Relaxed crystal structures

CdV2(P2O7)2 (P-1), relaxed in r2SCAN+U:
{"group": "P-1", "cell": {"a": 4.793, "b": 7.007, "c": 7.794, "alpha": 89.18, "beta": 87.84, "gamma": 73.03}, "sites": [["Cd", "1a", 0, 0, 0], ["V", "1b", 0, 0, 0.5], ["V", "1e", 0.5, 0.5, 0], ["P", "2i", 0.0321, 0.3849, 0.2481], ["P", "2i", 0.3866, 0.2085, 0.7213], ["O", "2i", 0.0757, 0.2226, 0.3788], ["O", "2i", 0.1056, 0.6678, 0.9148], ["O", "2i", 0.1805, 0.0762, 0.7322], ["O", "2i", 0.1993, 0.4282, 0.6691], ["O", "2i", 0.309, 0.4407, 0.2081], ["O", "2i", 0.3876, 0.844, 0.4214], ["O", "2i", 0.4918, 0.7773, 0.1009]]}

CdZnV4O8 (I-4), relaxed in r2SCAN+U:
{"group": "I-4", "cell": {"a": 6.11, "c": 8.422}, "sites": [["Cd", "2a", 0, 0, 0], ["Zn", "2c", 0, 0.5, 0.25], ["V", "8g", 0.0023, 0.2484, 0.625], ["O", "8g", 0.0078, 0.7704, 0.3843], ["O", "8g", 0.0095, 0.2868, 0.8593]]}

Mg6CdV2O12 (I41/amd), relaxed in r2SCAN+U:
{"group": "I4_1/amd", "origin": 2, "cell": {"a": 6.011, "c": 25.63}, "sites": [["Cd", "4a", 0, 0.75, 0.125], ["V", "8e", 0, 0.25, 0.2042], ["Mg", "8c", 0, 0, 0], ["Mg", "16h", 0, -0.0113, 0.3321], ["O", "16h", 0, 0.0236, 0.2445], ["O", "16h", 0, 0.0322, 0.0737], ["O", "16h", 0, 0.9971, 0.4165]]}

CdCo4VO8 (Cm), relaxed in r2SCAN+U:
{"group": "Cm", "cell": {"a": 10.189, "b": 5.851, "c": 5.854, "beta": 124.17}, "sites": [["Cd", "2a", 0, 0, 0], ["Co", "2a", 0.2494, 0, 0.7492], ["Co", "2a", 0.6244, 0, 0.377], ["Co", "4b", 0.374, 0.2508, 0.377], ["V", "2a", 0.6251, 0, 0.8745], ["O", "2a", 0.3813, 0, 0.6019], ["O", "2a", 0.3907, 0, 0.1689], ["O", "2a", 0.8512, 0, 0.5669], ["O", "2a", 0.862, 0, 0.1592], ["O", "4b", 0.1066, 0.2715, 0.6053], ["O", "4b", 0.1485, 0.2853, 0.1566]]}

Cd3Ga12V2O24 (P1), relaxed in r2SCAN+U:
{"group": "P1", "cell": {"a": 5.996, "b": 8.491, "c": 10.351, "alpha": 65.85, "beta": 73.5, "gamma": 90}, "sites": [["Cd", "1a", 0, 0, 0], ["Cd", "1a", 0.3101, 0.3217, 0.3472], ["Cd", "1a", 0.6622, 0.6609, 0.6709], ["Ga", "1a", 0.0579, 0.6935, 0.3412], ["Ga", "1a", 0.1586, 0.3979, 0.6793], ["Ga", "1a", 0.2398, 0.8654, 0.5106], ["Ga", "1a", 0.2512, 0.3678, 0.0072], ["Ga", "1a", 0.4138, 0.0418, 0.6683], ["Ga", "1a", 0.4939, 0.7396, 0.0114], ["Ga", "1a", 0.5765, 0.6836, 0.3461], ["Ga", "1a", 0.5847, 0.2121, 0.8313], ["Ga", "1a", 0.7423, 0.3658, 0.0067], ["Ga", "1a", 0.8214, 0.0661, 0.3492], ["Ga", "1a", 0.8912, 0.5257, 0.1906], ["Ga", "1a", 0.9133, 0.0404, 0.6701], ["V", "1a", 0.0818, 0.7051, 0.839], ["V", "1a", 0.4149, 0.038, 0.1702], ["O", "1a", 0.0683, 0.4909, 0.3152], ["O", "1a", 0.0717, 0.4458, 0.8555], ["O", "1a", 0.0909, 0.9427, 0.3432], ["O", "1a", 0.0943, 0.9474, 0.8132], ["O", "1a", 0.2302, 0.0845, 0.5305], ["O", "1a", 0.2432, 0.6095, 0.9999], ["O", "1a", 0.2451, 0.6275, 0.5008], ["O", "1a", 0.2833, 0.1391, 0.0063], ["O", "1a", 0.3736, 0.8019, 0.6743], ["O", "1a", 0.4012, 0.2598, 0.694], ["O", "1a", 0.4012, 0.7942, 0.1801], ["O", "1a", 0.4271, 0.2813, 0.1495], ["O", "1a", 0.5527, 0.9507, 0.3416], ["O", "1a", 0.5666, 0.4249, 0.8625], ["O", "1a", 0.5835, 0.9601, 0.834], ["O", "1a", 0.5936, 0.4817, 0.3202], ["O", "1a", 0.7129, 0.1415, 0.0031], ["O", "1a", 0.7335, 0.0868, 0.5284], ["O", "1a", 0.7559, 0.6464, 0.4714], ["O", "1a", 0.7591, 0.6074, 0.0045], ["O", "1a", 0.8901, 0.7619, 0.1885], ["O", "1a", 0.9026, 0.2607, 0.6924], ["O", "1a", 0.9174, 0.2941, 0.1659], ["O", "1a", 0.9467, 0.7998, 0.6766]]}

CdZn2V6O12 (I-4), relaxed in r2SCAN+U:
{"group": "I-4", "cell": {"a": 6.05, "c": 25.293}, "sites": [["Zn", "2a", 0, 0, 0], ["Cd", "4e", 0, 0, 0.3353], ["Zn", "2d", 0, 0.5, 0.75], ["Zn", "4f", 0, 0.5, 0.0827], ["V", "8g", 0.0013, 0.2489, 0.2079], ["V", "8g", 0.0002, 0.2534, 0.5397], ["V", "8g", 0.0033, 0.2463, 0.8769], ["O", "8g", 0.0071, 0.7681, 0.128], ["O", "8g", 0.0084, 0.7723, 0.4611], ["O", "8g", 0.0077, 0.768, 0.7962], ["O", "8g", 0.0086, 0.2825, 0.286], ["O", "8g", 0.0092, 0.287, 0.6172], ["O", "8g", 0.0089, 0.2688, 0.9564]]}

CdV2O4 (I41/a), relaxed in HSE06:
{"group": "I4_1/a", "origin": 2, "cell": {"a": 6.178, "c": 8.597}, "sites": [["Cd", "4a", 0, 0.25, 0.125], ["V", "8d", 0, 0, 0.5], ["O", "16f", 0.0083, 0.0353, 0.7329]]}

CdZnV4O8 (I-4), relaxed in HSE06:
{"group": "I-4", "cell": {"a": 6.073, "c": 8.489}, "sites": [["Cd", "2a", 0, 0, 0], ["Zn", "2c", 0, 0.5, 0.25], ["V", "8g", 0.002, 0.2497, 0.6247], ["O", "8g", 0.0069, 0.7713, 0.3859], ["O", "8g", 0.0081, 0.2851, 0.8576]]}

CdZn2V6O12 (I41/a), relaxed in r2SCAN+U:
{"group": "I4_1/a", "origin": 2, "cell": {"a": 6.051, "c": 25.29}, "sites": [["Cd", "4b", 0, 0.25, 0.625], ["Zn", "8e", 0, 0.25, 0.2925], ["V", "8d", 0, 0, 0.5], ["V", "16f", -0.0005, 0.0047, 0.1681], ["O", "16f", 0.0082, 0.0368, 0.423], ["O", "16f", 0.0088, 0.0186, 0.7521], ["O", "16f", 0.0081, 0.0184, 0.0877]]}

CdZn2V6O12 (C2/c), relaxed in r2SCAN+U:
{"group": "I2/a", "cell": {"a": 6.047, "b": 25.355, "c": 6.033, "beta": 89.88}, "sites": [["Cd", "4e", 0.25, 0.9573, 0], ["Zn", "4e", 0.25, 0.2902, 0], ["Zn", "4e", 0.25, 0.627, 0], ["V", "4b", 0, 0.5, 0], ["V", "8f", 0.0015, 0.169, 0.0024], ["V", "4c", 0.25, 0.75, 0.75], ["V", "8f", 0.2502, 0.4127, 0.7565], ["O", "8f", 0.9647, 0.9083, 0.9911], ["O", "8f", 0.2569, 0.0085, 0.7185], ["O", "8f", 0.9772, 0.2475, 0.9921], ["O", "8f", 0.2592, 0.3338, 0.731], ["O", "8f", 0.9858, 0.5811, 0.9912], ["O", "8f", 0.2573, 0.6711, 0.7282]]}
